Monoclinic K3Ag2AuAs2 from first principles

K3Ag2AuAs2 was modelled from K3Au3As2 (R-3m; itself a constructed crystal) by replacing 66.7% of the Au by Ag in an ordered pattern.

HSE06: hybrid DFT (VASP), gave the structure
r2SCAN: meta-GGA DFT (VASP), relaxed for itself
PET-OMat-S: machine-learned potential, relaxed for itself
PBEsol: plane-wave DFT (VASP), relaxed for itself

Computing times, on virtual CPUs of a shared AMD EPYC server
Method | k-points | One run
HSE06 (VASP) | 2×2×2 | 5.8 min on 4 CPUs
PBEsol (VASP) | 5×5×5 | 4.7 min on 1 CPU
r2SCAN (VASP) | 5×5×5 | 3.6 min on 4 CPUs
PET-OMat-S | n/a | under 1 s on 1 CPU
One run is the wall time to compute the 8-atom cell from scratch, at fixed geometry with those k-points, plus any analysis of its bands, orbitals and charges, which differs between methods. Semilocal runs correct the energies, forces and stresses of HSE06 (VASP) for a coarse k-mesh, and a single run's time leaves them out.

The HSE06 k-mesh is coarse, which can put its gap about 0.1 eV off.

The crystal is monoclinic (C2/m). Its primitive cell in POSCAR format:
K3Ag2AuAs2
1.0
2.9356 1.778 7.0263
-3.202 1.8487 7.1285
-0.072 -3.4313 7.0263
K As Ag Au
3 2 2 1
Direct
0 0 0
0.4091 0.4099 0.4091
0.5909 0.5901 0.5909
0.2532 0.2528 0.2532
0.7468 0.7472 0.7468
0 0 0.5
0.5 0 0
0 0.5 0

Property | HSE06 | r2SCAN | PET-OMat-S | PBEsol
Band gap (eV) | 1.67 | 1.17 | n/a | 0.84
Formation energy (eV/atom) | −0.468 | −0.503 | −0.415 | −0.377
Volume per atom (Å³) | 28.39 | 27.56 | 28.94 | 26.75
Bulk modulus (GPa) | 24 | 27 | 22 | 27
Harmonic-mean electron mass (m_e) | n/a | 0.264 | n/a | 0.220
Harmonic-mean hole mass (m_e) | n/a | 0.48 | n/a | 0.39
Shear modulus (GPa) | 10 | 12 | 9 | 12
Debye temperature from elasticity (K) | 157 | 168 | 145 | 168

In HSE06 the gap is direct; the valence edge is mainly As p and Ag d.

At 0 K, PBEsol finds no imaginary vibration at the zone centre. Its HSE06 energy of mixing from K3Au3As2 and K3Ag3As2 in the R-3m structure is −7 meV/atom.